Relaxed structures from a DFT study of these cases:
- an O vacancy near the interface of amorphous HfO2 on amorphous InGaZn4O7
- an O vacancy with added 2 F near the interface of amorphous HfO2 on amorphous InGaZn4O7

They can include metastable forms and reference structures, such as a clean host or a free molecule. Learned potentials proposed many of the starting structures, and made any amorphous part.

A periodic cell (F2Ga11Hf40In11O156Zn44, charge +1, net moment 1 μB), relaxed in r2SCAN:
264
Lattice="11 0 0 0 11 0 0 0 26.5684" pbc="T T T"
O 4.394 8.617 0.138
O 10.949 7.111 0.567
O 2.95 6.483 0.677
In 1.419 2.528 0.85
O 6.758 8.966 0.933
O 9.707 9.483 0.888
Zn 0.121 10.793 1.043
Zn 7.347 7.117 1.135
O 6.171 5.567 1.335
O 1.881 9.991 1.306
Zn 5.941 1.785 1.434
O 1.281 4.487 1.486
Zn 2.861 8.377 1.459
O 5.172 10.997 1.507
In 7.99 10.487 1.621
O 10.828 1.565 2.022
Zn 4.417 6.022 1.988
Zn 3.314 0.074 2.1
Zn 10.16 7.916 2.191
O 7.779 1.431 2.331
O 2.6 1.856 2.462
O 5.359 3.257 2.509
Zn 5.524 9.137 2.522
O 8.875 4.121 2.681
Zn 6.901 4.364 2.71
Ga 9.279 2.36 2.789
O 8.417 7.261 2.797
O 4.217 7.806 2.881
Zn 1.462 5.179 3.232
O 3.45 5.413 3.618
O 0.103 6.505 3.65
O 7.036 9.947 3.585
Zn 0.973 1.845 3.713
In 3.72 3.21 3.719
O 10.269 9.176 3.897
O 3.973 10.585 3.961
In 9.029 5.713 4.126
Zn 5.772 0.243 4.354
O 1.712 3.523 4.441
O 9.957 1.875 4.516
Zn 8.215 8.715 4.5
O 7.066 4.888 4.617
Ga 3.606 7.037 4.623
O 2.185 8.356 4.553
Zn 10.161 10.938 4.713
Ga 0.402 7.953 4.762
O 5.031 2.072 4.993
O 1.271 0.299 5.076
Ga 2.742 10.033 5.145
Zn 6.366 3.367 5.487
O 8.267 7.193 5.679
O 5.049 7.385 5.708
Zn 1.047 4.693 5.92
O 10.046 4.962 5.856
Zn 9.566 3.071 6.106
Zn 6.519 6.146 6.107
O 8.892 10.359 6.067
O 2.389 6.099 6.255
O 6.006 10.852 6.353
Ga 1.182 1.36 6.625
O 0.092 7.925 6.564
Zn 4.671 1.313 6.732
O 7.77 2.421 6.7
Zn 5.364 8.99 6.737
Ga 7.7 0.503 6.883
O 0.462 3.003 6.923
O 5.346 4.502 6.879
O 3.309 9.504 6.856
In 9.466 6.567 7.326
O 2.854 1.139 7.373
Zn 10.224 9.564 7.351
Zn 3.708 5.299 7.486
Zn 1.986 7.65 7.551
O 0.077 0.319 7.678
O 7.623 5.524 7.972
O 6.35 8.34 8.34
In 6.582 3.648 8.418
Ga 2.673 10.463 8.438
O 5.234 2.013 8.471
O 7.736 0.271 8.689
Zn 0.641 3.878 8.723
O 10.697 5.567 8.721
O 9.435 8.383 8.731
O 1.452 9.102 8.795
O 2.604 4.145 8.874
O 3.488 6.89 8.854
Zn 3.32 2.356 9.185
Ga 0.235 0.93 9.42
Zn 5.769 0.501 9.518
Zn 4.637 8.351 9.453
In 6.729 6.445 9.616
O 4.2 10.249 9.563
In 7.754 9.324 9.729
O 2.039 0.774 9.799
O 10.663 2.595 9.816
O 5.35 4.867 10.037
In 10.979 8.952 10.31
Zn 8.281 1.333 10.395
O 7.38 3.097 10.388
O 10.104 10.885 10.372
In 3.29 5.481 10.454
Ga 10.3 5.916 10.457
O 8.444 6.116 10.862
O 6.028 7.965 10.861
O 4.055 2.104 11.015
O 6.918 10.913 10.98
O 0.562 7.109 11.054
Zn 5.58 3.31 11.362
In 3.343 0 11.502
O 8.945 8.868 11.479
Zn 8.429 4.256 11.605
O 10.429 4.548 11.713
Zn 10.757 2.619 11.776
O 1.601 9.792 11.889
O 2.288 4.57 12.092
O 3.705 6.831 12.118
Zn 2.087 7.954 12.157
Zn 9.442 10.62 12.239
O 9.041 1.578 12.303
Zn 2.741 2.65 12.403
Zn 8.333 7.374 12.522
Ga 5.148 7.889 12.583
O 4.668 9.686 12.551
Zn 6.445 10.492 12.752
O 1.006 1.827 12.979
F 6.394 1.552 13.13
Zn 0.553 5.456 13.07
O 5.169 3.985 13.188
O 3.735 0.959 13.439
O 6.584 7.036 13.412
O 8.194 4.103 13.531
Zn 3.472 5.114 13.635
Zn 1.074 10.879 13.684
O 9.59 6.682 13.848
O 1.412 7.123 13.759
Ga 8.262 2.296 13.866
Zn 6.519 5.095 13.941
O 10.247 9.977 13.859
Zn 10.782 8.138 14.312
O 7.175 9.637 14.276
O 2.962 3.2 14.418
Zn 4.108 10.282 14.567
Hf 4.824 2.285 14.673
O 10.934 4.29 14.655
O 4.552 8.188 14.697
O 2.214 9.741 14.863
Hf 1.141 2.707 14.999
O 9.313 1.513 15.158
F 6.838 2.419 15.202
Hf 9.332 5.338 15.385
Hf 2.596 7.723 15.399
Hf 8.788 10.311 15.373
O 3.077 5.762 15.462
Hf 6.517 7.828 15.534
O 0.997 0.872 15.611
O 7.269 5.872 15.594
O 4.827 0.678 15.96
O 4.977 3.824 16.095
O 0.673 7.929 16.145
O 8.501 8.325 16.091
O 8.375 3.906 16.406
O 7.637 0.361 16.639
O 10.304 9.996 16.601
O 1.815 3.315 16.833
Hf 1.353 10.283 16.86
O 5.413 6.582 17.013
O 5.893 9.102 17.002
Hf 8.758 2.084 17.181
Hf 3.365 4.638 17.151
O 9.881 6.057 17.179
O 2.929 8.773 17.168
Hf 6.598 4.708 17.369
Hf 10.14 8.056 17.474
Hf 5.872 0.059 17.654
O 1.96 0.693 18.099
O 10.286 3.5 18.131
Hf 4.484 7.927 18.186
O 10.122 1.028 18.309
O 7.211 2.772 18.277
O 3.002 6.252 18.373
Hf 0.919 2.297 18.544
O 4.899 4.285 18.544
O 0.366 9.399 18.637
O 7.673 5.797 18.752
O 8.779 8.642 18.935
O 4.722 9.883 18.956
O 7.437 0.198 19.085
O 5.081 1.488 19.225
O 2.318 3.797 19.246
Hf 9.556 5.083 19.194
O 0.32 6.871 19.377
Hf 9.338 10.599 19.58
O 5.636 7.417 19.838
Hf 4.188 3.225 20.098
Hf 1.857 5.679 20.108
Hf 7.183 1.95 20.268
Hf 7.663 7.66 20.294
O 8.617 3.603 20.368
Hf 1.06 8.754 20.375
O 0.616 1.983 20.547
O 2.394 10.294 20.593
Hf 4.351 10.958 20.56
O 2.742 7.57 20.689
O 10.926 4.668 20.755
O 8.949 1.104 20.869
O 8.956 6.366 20.98
O 5.908 3.378 21.126
O 10.866 10.326 21.063
O 3.324 1.652 21.204
O 3.605 5.018 21.208
O 8.345 9.494 21.31
O 6.147 0.521 21.462
Hf 9.982 2.722 21.578
Hf 4.694 7.352 21.67
Hf 1.576 0.696 21.851
O 4.719 9.418 21.893
O 10.959 7.965 22.077
O 6.714 7.953 22.165
O 1.409 5.914 22.334
Hf 10.243 5.881 22.481
O 7.908 2.539 22.746
O 5.776 5.857 22.659
Hf 6.613 10.008 22.69
Hf 9.908 9.823 22.865
O 10.84 1.154 22.973
O 1.795 3.254 23.009
Hf 6.536 4.032 22.961
O 1.596 9.725 23.051
O 10.341 3.922 23.209
Hf 2.996 4.702 23.16
O 3.584 7.239 23.378
O 8.284 5.407 23.534
Hf 1.558 7.703 23.458
O 4.644 3.465 23.637
O 8.297 10.843 23.585
O 2.368 0.969 23.808
O 8.864 8.202 23.772
Hf 7.112 7.063 24.103
O 5.744 0.603 24.252
Hf 0.576 2.466 24.486
O 10.99 6.706 24.497
O 6.082 8.882 24.506
Hf 7.759 1.445 24.666
Hf 4.041 1.847 24.799
O 10.76 9.67 24.782
Zn 9.146 4.095 24.871
O 2.49 5.643 24.896
O 7.14 3.515 25.03
O 9.53 2.146 25.14
Hf 1.832 10.411 25.069
O 5.604 6.106 25.266
O 2.152 8.387 25.285
Hf 3.91 7.151 25.494
O 2.462 2.867 25.638
O 0.029 4.082 25.747
Hf 9.853 8.076 25.659
O 3.684 0.029 25.767
O 8.172 7.01 25.929
O 0.784 0.899 26.04
Hf 5.575 10.167 26.071
O 7.311 0.36 26.339
O 5.216 2.625 26.349
Zn 5.925 4.45 26.298
Hf 1.101 5.651 26.416

A periodic cell (F2Ga11Hf40In11O156Zn44, charge +2), relaxed in r2SCAN:
264
Lattice="11 0 0 0 11 0 0 0 26.5684" pbc="T T T"
O 4.401 8.611 0.139
O 10.942 7.116 0.564
O 2.952 6.475 0.668
In 1.433 2.529 0.852
O 9.702 9.491 0.886
O 6.748 8.953 0.955
Zn 0.129 10.791 1.049
Zn 7.335 7.105 1.135
O 6.172 5.546 1.322
O 1.882 9.985 1.343
Zn 5.916 1.79 1.438
O 1.274 4.489 1.477
Zn 2.862 8.369 1.454
O 5.181 10.981 1.51
In 7.982 10.497 1.62
O 10.833 1.571 2.021
Zn 4.419 6.019 1.985
Zn 3.32 0.07 2.109
Zn 10.15 7.922 2.191
O 7.78 1.446 2.304
O 2.615 1.856 2.461
O 5.377 3.251 2.552
Zn 5.512 9.15 2.551
O 8.876 4.13 2.684
Zn 6.909 4.365 2.715
Ga 9.279 2.364 2.782
O 8.404 7.262 2.791
O 4.219 7.801 2.882
Zn 1.461 5.196 3.212
O 3.449 5.417 3.613
O 0.098 6.521 3.649
O 7.033 9.966 3.594
Zn 0.97 1.846 3.706
In 3.714 3.217 3.732
O 10.243 9.186 3.91
O 3.99 10.572 3.964
In 9.028 5.723 4.127
Zn 5.772 0.255 4.388
O 1.7 3.536 4.413
O 9.942 1.881 4.514
Zn 8.205 8.739 4.518
O 7.067 4.885 4.623
Ga 3.596 7.039 4.628
O 2.178 8.367 4.552
Zn 10.14 10.95 4.73
Ga 0.395 7.97 4.764
O 5.017 2.078 5.02
O 1.273 0.308 5.065
Ga 2.742 10.041 5.145
Zn 6.37 3.361 5.499
O 8.243 7.202 5.677
O 5.042 7.392 5.716
Zn 1.034 4.715 5.878
O 10.031 4.979 5.862
Zn 9.556 3.079 6.104
Zn 6.51 6.147 6.108
O 8.867 10.373 6.09
O 2.38 6.115 6.236
O 5.993 10.866 6.383
Ga 1.182 1.372 6.61
O 0.076 7.944 6.568
O 7.761 2.428 6.726
Zn 4.665 1.33 6.769
Zn 5.359 8.996 6.751
Ga 7.683 0.513 6.927
O 0.465 3.021 6.876
O 5.347 4.519 6.875
O 3.297 9.511 6.863
In 9.445 6.59 7.329
O 2.841 1.147 7.384
Zn 10.199 9.575 7.364
Zn 3.704 5.323 7.466
Zn 1.971 7.674 7.546
O 0.071 0.328 7.656
O 7.606 5.549 7.986
In 6.555 3.679 8.442
O 6.346 8.368 8.364
Ga 2.663 10.476 8.439
O 5.201 2.04 8.515
Zn 0.672 3.962 8.634
O 7.695 0.297 8.743
O 10.697 5.629 8.724
O 3.476 6.918 8.831
O 9.401 8.41 8.757
O 1.445 9.118 8.813
O 2.627 4.169 8.852
Zn 3.292 2.369 9.22
Ga 0.226 0.951 9.389
Zn 4.622 8.37 9.445
Zn 5.753 0.548 9.591
In 6.718 6.485 9.63
O 4.191 10.268 9.582
O 10.749 2.657 9.71
O 2.026 0.782 9.81
In 7.725 9.372 9.802
O 5.331 4.911 10.053
In 10.946 8.973 10.305
Zn 8.262 1.378 10.43
O 7.323 3.128 10.414
In 3.273 5.518 10.432
O 10.097 10.91 10.351
Ga 10.259 5.97 10.454
O 8.41 6.146 10.887
O 6.013 8.026 10.878
O 6.897 0.012 11.084
O 4.014 2.107 11.08
O 0.522 7.149 11.084
Zn 5.537 3.35 11.39
O 8.919 8.931 11.534
In 3.313 10.983 11.491
Zn 10.944 2.75 11.618
Zn 8.412 4.261 11.623
O 10.397 4.608 11.701
O 1.559 9.815 11.929
O 2.251 4.574 12.043
O 9.267 1.8 12.122
O 3.66 6.878 12.089
Zn 2.039 7.974 12.19
Zn 9.552 10.704 12.255
Zn 2.67 2.651 12.425
Zn 8.261 7.42 12.556
Ga 5.128 7.896 12.584
O 4.668 9.72 12.614
Zn 6.45 10.559 12.874
O 0.917 1.881 13.016
Zn 0.553 5.46 13.055
O 5.055 3.996 13.202
F 6.079 1.635 13.437
O 6.495 6.931 13.391
O 3.437 0.856 13.486
O 8.151 4.043 13.568
Zn 3.412 5.129 13.596
Zn 1.162 10.882 13.713
Ga 8.814 2.357 13.827
O 1.397 7.096 13.787
F 8.133 0.559 13.86
O 9.493 6.713 13.902
O 10.246 9.966 13.911
Zn 6.452 5.013 13.982
Zn 10.772 8.117 14.305
O 7.058 9.388 14.306
O 2.824 3.186 14.397
O 10.925 4.396 14.627
Zn 4.072 10.205 14.567
Hf 4.606 2.277 14.683
O 4.478 8.149 14.723
O 2.2 9.627 14.88
Hf 0.933 2.664 15.049
O 9.809 1.986 15.315
Hf 9.262 5.312 15.374
O 3.088 5.696 15.446
Hf 8.706 10.154 15.364
Hf 2.552 7.644 15.468
Hf 6.454 7.775 15.52
O 1.142 0.775 15.581
O 7.21 5.851 15.604
O 4.817 0.643 15.916
O 5.041 3.703 16.063
O 8.457 8.261 16.145
O 0.63 7.909 16.178
O 8.191 3.809 16.288
O 7.659 0.532 16.437
O 10.242 9.984 16.621
O 1.773 3.285 16.818
Hf 1.319 10.234 16.88
O 5.34 6.551 17.032
O 5.9 9.098 16.999
Hf 8.797 2.109 17.231
Hf 3.345 4.599 17.15
O 9.812 6.007 17.179
O 2.892 8.759 17.214
Hf 6.587 4.711 17.396
Hf 10.099 8.009 17.498
Hf 5.896 0.066 17.611
O 1.95 0.67 18.098
O 10.259 3.504 18.139
Hf 4.473 7.932 18.198
O 10.188 1.016 18.308
O 7.258 2.852 18.333
O 2.941 6.215 18.314
O 4.872 4.255 18.513
Hf 0.918 2.28 18.556
O 0.309 9.389 18.668
O 7.658 5.807 18.771
O 7.514 0.261 18.944
O 8.742 8.646 18.933
O 4.745 9.909 18.92
O 5.107 1.489 19.191
O 2.32 3.786 19.225
Hf 9.546 5.095 19.222
O 0.283 6.847 19.352
Hf 9.373 10.58 19.562
O 5.626 7.424 19.836
Hf 4.188 3.215 20.099
Hf 1.844 5.665 20.089
Hf 7.196 1.967 20.267
Hf 7.653 7.663 20.301
O 8.621 3.628 20.414
Hf 1.066 8.751 20.385
Hf 4.358 10.959 20.533
O 0.629 1.98 20.555
O 2.759 7.557 20.62
O 2.397 10.289 20.574
O 8.966 1.11 20.827
O 10.938 4.661 20.761
O 8.967 6.382 20.978
O 5.904 3.376 21.119
O 10.878 10.33 21.07
O 3.333 1.646 21.185
O 3.587 4.997 21.195
O 8.346 9.506 21.296
O 6.172 0.499 21.405
Hf 9.993 2.716 21.585
Hf 4.687 7.364 21.671
Hf 1.586 0.688 21.86
O 4.714 9.429 21.876
O 10.963 7.973 22.079
O 6.709 7.967 22.167
O 1.412 5.93 22.324
Hf 10.239 5.886 22.484
O 5.78 5.861 22.637
O 7.895 2.519 22.72
Hf 6.605 10.022 22.691
Hf 9.896 9.841 22.861
O 10.837 1.141 22.97
O 1.761 3.253 22.984
Hf 6.542 4.038 22.96
O 1.634 9.72 23.041
O 10.327 3.921 23.216
Hf 2.976 4.694 23.151
O 3.578 7.248 23.37
O 8.295 5.439 23.505
Hf 1.548 7.703 23.477
O 4.638 3.476 23.635
O 8.29 10.859 23.573
O 2.364 0.984 23.808
O 8.851 8.227 23.78
Hf 7.109 7.069 24.104
O 5.741 0.603 24.23
Hf 0.566 2.461 24.492
O 10.972 6.709 24.497
O 6.066 8.882 24.502
Hf 7.746 1.459 24.668
Hf 4.058 1.875 24.841
O 10.778 9.664 24.764
Zn 9.136 4.097 24.876
O 2.468 5.659 24.877
O 7.175 3.544 24.997
O 9.534 2.126 25.133
Hf 1.843 10.418 25.056
O 5.603 6.096 25.258
O 2.159 8.394 25.295
Hf 3.912 7.144 25.489
O 2.428 2.892 25.615
O 0.004 4.088 25.744
Hf 9.847 8.091 25.66
O 3.685 0.03 25.767
O 8.159 7.028 25.934
O 0.794 0.894 26.046
Hf 5.566 10.168 26.059
O 7.308 0.338 26.322
Zn 5.922 4.411 26.277
O 5.171 2.601 26.373
Hf 1.087 5.65 26.409

A periodic cell (F2Ga11Hf40In11O156Zn44, charge +2), relaxed in r2SCAN:
264
Lattice="11 0 0 0 11 0 0 0 26.5684" pbc="T T T"
O 4.416 8.619 0.135
O 10.962 7.12 0.571
O 2.973 6.472 0.655
In 1.437 2.535 0.856
O 6.764 8.95 0.945
O 9.708 9.49 0.893
Zn 0.129 10.797 1.042
Zn 7.346 7.099 1.132
O 6.178 5.545 1.324
O 1.895 9.992 1.29
Zn 5.921 1.791 1.444
Zn 2.87 8.369 1.438
O 1.289 4.494 1.479
O 5.193 10.979 1.516
In 7.987 10.493 1.627
O 10.834 1.569 2.025
Zn 4.417 6.002 1.983
Zn 3.325 0.068 2.097
Zn 10.15 7.91 2.194
O 7.777 1.437 2.322
O 2.611 1.849 2.465
Zn 5.521 9.128 2.533
O 5.367 3.252 2.551
O 8.873 4.119 2.69
Zn 6.905 4.359 2.719
Ga 9.279 2.356 2.792
O 8.405 7.251 2.794
O 4.217 7.793 2.873
Zn 1.45 5.173 3.23
O 3.441 5.406 3.614
O 7.029 9.946 3.593
Zn 0.97 1.832 3.711
In 3.709 3.207 3.739
O 0.089 6.496 3.654
O 10.254 9.165 3.904
O 3.968 10.564 3.958
In 9.021 5.711 4.133
Zn 5.758 0.235 4.369
O 1.695 3.516 4.438
O 9.944 1.863 4.522
O 2.175 8.346 4.548
Zn 8.206 8.728 4.532
O 7.058 4.871 4.628
Ga 3.595 7.029 4.617
Zn 10.148 10.928 4.72
Ga 0.393 7.943 4.765
O 5.011 2.059 5.014
O 1.261 0.29 5.077
Ga 2.731 10.023 5.143
Zn 6.36 3.345 5.499
O 8.238 7.182 5.685
O 5.035 7.369 5.711
Zn 1.023 4.685 5.915
O 10.023 4.953 5.866
Zn 9.545 3.059 6.111
Zn 6.5 6.125 6.115
O 8.87 10.333 6.067
O 2.365 6.089 6.253
O 5.983 10.841 6.367
Ga 1.161 1.354 6.623
O 0.069 7.911 6.565
O 7.751 2.401 6.714
Zn 5.345 8.975 6.737
Zn 4.654 1.307 6.758
Ga 7.684 0.482 6.89
O 0.444 2.998 6.924
O 5.332 4.487 6.888
O 3.289 9.495 6.859
In 9.442 6.558 7.332
O 2.829 1.13 7.38
Zn 10.212 9.547 7.361
Zn 3.684 5.286 7.473
Zn 1.948 7.629 7.564
O 0.036 0.319 7.669
O 7.601 5.508 7.985
O 6.332 8.326 8.344
In 6.554 3.634 8.445
Ga 2.637 10.45 8.43
O 5.194 2 8.517
O 7.703 0.249 8.696
Zn 0.619 3.891 8.714
O 10.686 5.583 8.726
O 3.467 6.879 8.848
O 9.421 8.385 8.755
O 1.409 9.098 8.797
O 2.583 4.138 8.868
Zn 3.271 2.341 9.196
Ga 0.186 0.936 9.405
Zn 4.612 8.34 9.438
Zn 5.769 0.458 9.504
In 6.698 6.442 9.618
O 4.169 10.24 9.566
O 1.986 0.753 9.79
O 10.618 2.606 9.79
In 7.744 9.309 9.754
O 5.342 4.845 10.054
In 10.957 8.978 10.346
Zn 8.254 1.312 10.438
O 7.352 3.07 10.425
In 3.286 5.464 10.444
O 10.054 10.938 10.416
Ga 10.273 5.938 10.457
O 8.415 6.142 10.865
O 6.01 7.987 10.859
O 6.909 10.899 10.995
O 3.926 2.117 11.064
O 0.529 7.119 11.079
Zn 5.533 3.242 11.393
O 8.949 8.89 11.51
In 3.298 10.976 11.47
Zn 8.382 4.281 11.595
Zn 10.677 2.631 11.729
O 10.396 4.561 11.702
O 1.559 9.765 11.89
O 2.259 4.568 12.077
O 3.697 6.836 12.091
Zn 2.069 7.93 12.163
Zn 9.442 10.637 12.3
O 8.96 1.584 12.43
Zn 2.608 2.633 12.42
Zn 8.325 7.39 12.543
Ga 5.139 7.888 12.568
O 4.663 9.705 12.583
Zn 6.465 10.519 12.788
F 5.801 1.431 12.952
O 0.859 1.877 12.999
Zn 0.542 5.448 13.064
O 5.137 3.993 13.198
O 6.558 7.026 13.41
O 3.329 0.8 13.487
O 8.247 4.229 13.54
Zn 3.45 5.074 13.606
Zn 1.181 10.896 13.706
O 1.444 7.087 13.777
O 9.588 6.758 13.88
O 10.268 10.007 13.913
Ga 8.564 2.488 14.014
Zn 6.5 5.077 13.951
Zn 10.856 8.157 14.315
O 7.199 9.593 14.269
O 2.88 3.12 14.385
Zn 4.062 10.201 14.533
Hf 4.754 2.253 14.628
O 10.93 4.379 14.669
O 4.537 8.187 14.716
F 6.899 2.264 14.844
O 2.189 9.612 14.884
Hf 0.964 2.648 15.026
O 9.72 1.856 15.286
Hf 9.325 5.403 15.395
O 3.128 5.687 15.43
Hf 8.817 10.17 15.418
Hf 2.594 7.635 15.463
Hf 6.507 7.817 15.523
O 1.136 0.793 15.612
O 7.253 5.883 15.597
O 4.857 0.614 15.861
O 5.007 3.705 16.065
O 8.518 8.286 16.125
O 0.685 7.801 16.182
O 8.327 3.887 16.332
O 7.736 0.457 16.506
O 10.371 9.928 16.623
O 1.776 3.292 16.803
Hf 1.414 10.271 16.912
O 5.405 6.605 16.995
O 5.953 9.123 16.994
Hf 3.361 4.574 17.126
Hf 8.839 2.125 17.23
O 9.85 6.031 17.238
O 2.95 8.777 17.196
Hf 6.616 4.715 17.369
Hf 5.936 0.079 17.599
Hf 10.223 8.009 17.558
O 2.03 0.705 18.124
O 10.284 3.491 18.159
Hf 4.514 7.942 18.194
O 10.218 1.003 18.296
O 7.263 2.835 18.29
O 2.99 6.23 18.291
O 4.902 4.283 18.503
Hf 0.953 2.291 18.556
O 0.409 9.416 18.684
O 7.656 5.788 18.759
O 8.802 8.663 18.932
O 4.774 9.927 18.91
O 7.52 0.254 18.982
O 5.134 1.508 19.19
O 2.345 3.804 19.207
Hf 9.539 5.085 19.218
O 0.341 6.908 19.35
Hf 9.395 10.601 19.577
O 5.667 7.448 19.835
Hf 4.217 3.236 20.084
Hf 1.885 5.694 20.061
Hf 7.208 1.973 20.257
Hf 7.686 7.701 20.305
O 8.628 3.626 20.401
Hf 1.111 8.775 20.416
Hf 4.386 10.981 20.526
O 0.648 1.999 20.557
O 2.807 7.574 20.607
O 2.434 10.312 20.602
O 10.951 4.689 20.746
O 8.982 1.125 20.834
O 8.988 6.396 20.956
O 5.927 3.393 21.114
O 10.902 10.348 21.079
O 3.359 1.671 21.181
O 3.607 5.01 21.184
O 8.371 9.522 21.299
O 6.189 0.524 21.418
Hf 10.009 2.729 21.585
Hf 4.718 7.385 21.67
Hf 1.614 0.717 21.867
O 4.748 9.446 21.87
O 10.977 7.983 22.091
O 6.74 7.982 22.17
O 1.437 5.949 22.31
Hf 10.265 5.9 22.465
O 5.798 5.876 22.637
O 7.921 2.541 22.727
Hf 6.627 10.04 22.696
Hf 9.929 9.858 22.878
O 10.856 1.159 22.972
O 1.784 3.257 22.981
Hf 6.56 4.052 22.956
Hf 2.994 4.704 23.137
O 1.636 9.726 23.051
O 10.353 3.938 23.21
O 3.601 7.273 23.366
O 8.318 5.457 23.489
Hf 1.565 7.707 23.49
O 4.656 3.489 23.635
O 8.315 10.88 23.575
O 2.382 0.99 23.818
O 8.868 8.25 23.794
Hf 7.133 7.081 24.105
O 5.763 0.612 24.232
Hf 0.585 2.473 24.495
O 10.989 6.717 24.502
O 6.083 8.892 24.502
Hf 7.764 1.473 24.674
Hf 4.074 1.889 24.843
O 10.794 9.679 24.785
Zn 9.156 4.115 24.865
O 2.482 5.676 24.859
O 7.195 3.562 24.994
O 9.553 2.143 25.133
Hf 1.862 10.425 25.075
O 5.627 6.106 25.257
O 2.177 8.399 25.303
Hf 3.936 7.152 25.482
O 2.447 2.904 25.622
O 0.023 4.099 25.741
Hf 9.864 8.097 25.667
O 3.708 0.045 25.771
O 8.181 7.022 25.935
O 0.806 0.91 26.048
Hf 5.586 10.178 26.058
O 7.326 0.348 26.327
Zn 5.943 4.419 26.275
O 5.197 2.607 26.372
Hf 1.109 5.658 26.407
